Relaxed surfaces of Ni7Pd5 (C2/m)

Miller indices refer to the conventional cell with roughly a = 13.5 Å, b = 2.7 Å, c = 9.8 Å, beta = 118.2°. A slab's termination, or an adsorbate's site, needn't be the most stable one. Unless it was free, the lattice is the bulk crystal's, which may come from another functional.

A (001) slab with C added as an adsorbate (CNi14Pd10, net moment 11.6 μB), relaxed in RPBE with the first 12 atoms held:
25
Lattice="5.3967 0 0 -1.3492 6.7982 0 0 0 20.8559" pbc="T T F"
Pd 1.349 2.112 5.851
Pd 4.048 2.112 5.851
Pd 0 4.518 5.991
Pd 2.698 4.518 5.991
Ni 1.349 6.703 6.153
Ni 4.048 6.703 6.153
Pd 0 1.53 8.214
Pd 2.698 1.53 8.214
Ni 1.349 3.843 8.174
Ni 4.048 3.843 8.174
Ni 0 6.033 8.176
Ni 2.698 6.033 8.176
Pd -0.001 4.482 10.276
Pd 2.697 4.477 10.301
Ni 1.353 6.773 10.291
Ni 4.041 6.771 10.289
Ni 1.344 2.177 10.374
Ni 4.051 2.178 10.372
Ni 2.693 2.892 12.342
Ni -0.002 2.886 12.441
Pd 1.347 0.629 12.479
Pd 4.042 0.629 12.489
Ni 1.41 5.141 12.478
Ni 3.986 5.142 12.476
C -0.001 4.448 13.267

A (001) slab with C added as an adsorbate (CNi14Pd10, net moment 11.6 μB), relaxed in RPBE with the first 12 atoms held:
25
Lattice="5.3967 0 0 -1.3492 6.7982 0 0 0 20.8559" pbc="T T F"
Pd 1.349 2.112 5.851
Pd 4.048 2.112 5.851
Pd 0 4.518 5.991
Pd 2.698 4.518 5.991
Ni 1.349 6.703 6.153
Ni 4.048 6.703 6.153
Pd 0 1.53 8.214
Pd 2.698 1.53 8.214
Ni 1.349 3.843 8.174
Ni 4.048 3.843 8.174
Ni 0 6.033 8.176
Ni 2.698 6.033 8.176
Pd 0 4.471 10.288
Pd 2.697 4.473 10.289
Ni 1.345 6.769 10.297
Ni 4.05 6.77 10.295
Ni 1.349 2.171 10.364
Ni 4.045 2.171 10.374
Ni 4.05 5.198 12.385
Pd 1.35 0.626 12.485
Pd 4.045 0.633 12.468
Ni -0.067 2.949 12.472
Ni 2.764 2.951 12.471
Ni 1.348 5.155 12.523
C 1.348 3.574 13.313

A (001) slab with C added as an adsorbate (CNi21Pd15, net moment 18.1 μB), relaxed in RPBE with the first 18 atoms held:
37
Lattice="-4.0475 6.7982 0 -4.0475 -6.7982 0 0 0 20.8559" pbc="T T F"
Pd -6.746 2.112 5.851
Pd -4.048 2.112 5.851
Pd -1.349 2.112 5.851
Pd -4.048 -2.28 5.991
Pd -5.397 4.518 5.991
Pd -2.698 4.518 5.991
Ni -5.397 -0.095 6.153
Ni -2.698 -0.095 6.153
Ni -4.048 6.703 6.153
Pd -4.048 -5.268 8.214
Ni -5.397 -2.955 8.174
Ni -2.698 -2.955 8.174
Ni -6.746 -0.765 8.176
Ni -4.048 -0.765 8.176
Ni -1.349 -0.765 8.176
Pd -5.397 1.53 8.214
Pd -2.698 1.53 8.214
Ni -4.048 3.843 8.174
Pd -4.048 -2.305 10.294
Ni -5.412 -0.03 10.285
Ni -2.683 -0.03 10.285
Pd -5.391 4.463 10.281
Pd -2.704 4.463 10.281
Ni -4.048 6.764 10.289
Ni -4.048 2.144 10.369
Ni -6.758 2.18 10.374
Ni -1.337 2.18 10.374
Ni -4.048 -3.873 12.447
Ni -5.32 2.89 12.351
Ni -2.775 2.89 12.351
Ni -4.048 5.115 12.408
Ni -5.558 -1.674 12.473
Ni -2.537 -1.674 12.473
Pd -6.758 0.632 12.478
Pd -4.048 0.566 12.493
Pd -1.337 0.632 12.478
C -4.048 -2.236 13.152

A (001) slab with C added as an adsorbate (CNi21Pd15, net moment 17.2 μB), relaxed in RPBE with the first 18 atoms held:
37
Lattice="-4.0475 6.7982 0 -4.0475 -6.7982 0 0 0 20.8559" pbc="T T F"
Ni -5.397 -1.697 5.924
Ni -2.698 -1.697 5.924
Pd -6.746 0.597 5.894
Pd -4.048 0.597 5.894
Pd -1.349 0.597 5.894
Ni -4.048 5.101 5.924
Ni -4.048 -3.877 5.977
Ni -5.397 2.921 5.977
Ni -2.698 2.921 5.977
Pd -4.048 -2.327 8.036
Ni -6.746 2.185 7.979
Ni -4.048 2.185 7.979
Ni -1.349 2.185 7.979
Pd -5.397 4.471 8.036
Pd -2.698 4.471 8.036
Ni -5.397 -0.041 8.093
Ni -2.698 -0.041 8.093
Ni -4.048 6.757 8.093
Pd -4.048 -5.224 10.119
Ni -6.775 -0.786 10.121
Ni -1.32 -0.786 10.121
Pd -5.413 1.588 10.124
Pd -2.682 1.588 10.124
Ni -5.382 -2.928 10.214
Ni -2.713 -2.928 10.214
Ni -4.048 -0.702 10.21
Ni -4.048 3.849 10.186
C -4.048 -0.026 11.98
Ni -4.048 6.737 12.145
Ni -5.761 -0.049 12.324
Ni -2.334 -0.049 12.324
Pd -4.048 -2.098 12.448
Pd -5.349 4.469 12.372
Pd -2.746 4.469 12.372
Pd -5.345 -4.557 12.503
Pd -2.75 -4.557 12.503
Pd -4.048 1.984 12.557

A (001) slab with C added as an adsorbate (CNi21Pd15, net moment 17.7 μB), relaxed in RPBE with the first 18 atoms held:
37
Lattice="-4.0475 6.7982 0 -4.0475 -6.7982 0 0 0 20.8559" pbc="T T F"
Pd -6.746 2.112 5.851
Pd -4.048 2.112 5.851
Pd -1.349 2.112 5.851
Pd -4.048 -2.28 5.991
Pd -5.397 4.518 5.991
Pd -2.698 4.518 5.991
Ni -5.397 -0.095 6.153
Ni -2.698 -0.095 6.153
Ni -4.048 6.703 6.153
Pd -4.048 -5.268 8.214
Ni -5.397 -2.955 8.174
Ni -2.698 -2.955 8.174
Ni -6.746 -0.765 8.176
Ni -4.048 -0.765 8.176
Ni -1.349 -0.765 8.176
Pd -5.397 1.53 8.214
Pd -2.698 1.53 8.214
Ni -4.048 3.843 8.174
Pd -4.027 -2.312 10.304
Ni -5.397 -0.022 10.283
Ni -2.691 -0.035 10.299
Pd -5.397 4.47 10.293
Pd -2.719 4.486 10.304
Ni -4.055 6.763 10.299
Ni -6.711 2.14 10.369
Ni -4.083 2.14 10.369
Ni -1.349 2.15 10.398
C -5.397 -3.275 11.684
Ni -5.397 2.917 12.371
Ni -3.881 -3.92 12.483
Ni -5.397 -1.662 12.538
Ni -2.621 -1.684 12.456
Pd -6.744 0.566 12.488
Pd -4.049 0.566 12.488
Pd -1.349 0.583 12.525
Ni -2.864 2.878 12.483
Ni -4.125 5.114 12.456

A (001) slab with O added as an adsorbate (Ni21OPd15, net moment 20.2 μB), relaxed in RPBE with the first 18 atoms held:
37
Lattice="-4.0475 6.7982 0 -4.0475 -6.7982 0 0 0 20.8559" pbc="T T F"
Pd -6.746 2.112 5.851
Pd -4.048 2.112 5.851
Pd -1.349 2.112 5.851
Pd -4.048 -2.28 5.991
Pd -5.397 4.518 5.991
Pd -2.698 4.518 5.991
Ni -5.397 -0.095 6.153
Ni -2.698 -0.095 6.153
Ni -4.048 6.703 6.153
Pd -4.048 -5.268 8.214
Ni -5.397 -2.955 8.174
Ni -2.698 -2.955 8.174
Ni -6.746 -0.765 8.176
Ni -4.048 -0.765 8.176
Ni -1.349 -0.765 8.176
Pd -5.397 1.53 8.214
Pd -2.698 1.53 8.214
Ni -4.048 3.843 8.174
Pd -4.052 -2.322 10.298
Ni -5.397 -0.029 10.294
Ni -2.697 -0.033 10.28
Pd -5.397 4.461 10.263
Pd -2.694 4.477 10.298
Ni -4.048 6.765 10.28
Ni -6.767 2.174 10.382
Ni -4.027 2.174 10.382
Ni -1.349 2.174 10.365
Ni -5.397 2.935 12.342
Ni -2.629 -1.65 12.383
Ni -4.117 5.148 12.383
Ni -4 -3.849 12.468
Ni -5.397 -1.626 12.51
Pd -6.744 0.622 12.461
Pd -4.049 0.622 12.461
Pd -1.349 0.6 12.464
Ni -2.746 2.949 12.468
O -5.397 -3.182 13.478

A (001) slab with O added as an adsorbate (Ni21OPd15, net moment 20.3 μB), relaxed in RPBE with the first 18 atoms held:
37
Lattice="-4.0475 6.7982 0 -4.0475 -6.7982 0 0 0 20.8559" pbc="T T F"
Pd -6.746 2.112 5.851
Pd -4.048 2.112 5.851
Pd -1.349 2.112 5.851
Pd -4.048 -2.28 5.991
Pd -5.397 4.518 5.991
Pd -2.698 4.518 5.991
Ni -5.397 -0.095 6.153
Ni -2.698 -0.095 6.153
Ni -4.048 6.703 6.153
Pd -4.048 -5.268 8.214
Ni -5.397 -2.955 8.174
Ni -2.698 -2.955 8.174
Ni -6.746 -0.765 8.176
Ni -4.048 -0.765 8.176
Ni -1.349 -0.765 8.176
Pd -5.397 1.53 8.214
Pd -2.698 1.53 8.214
Ni -4.048 3.843 8.174
Pd -4.053 -2.312 10.3
Ni -5.389 -0.033 10.28
Ni -2.698 -0.03 10.275
Ni -6.746 2.173 10.341
Pd -5.391 4.486 10.3
Pd -2.698 4.48 10.283
Ni -4.055 6.765 10.28
Ni -4.036 2.175 10.379
Ni -1.361 2.175 10.379
Ni -3.979 -3.898 12.336
Ni -5.466 2.9 12.336
Ni -2.698 -1.691 12.414
Pd -6.746 0.622 12.449
Ni -5.338 -1.715 12.518
Pd -4.043 0.588 12.463
Pd -1.354 0.588 12.463
Ni -2.698 2.878 12.459
Ni -4.107 5.084 12.518
O -2.698 4.409 13.499
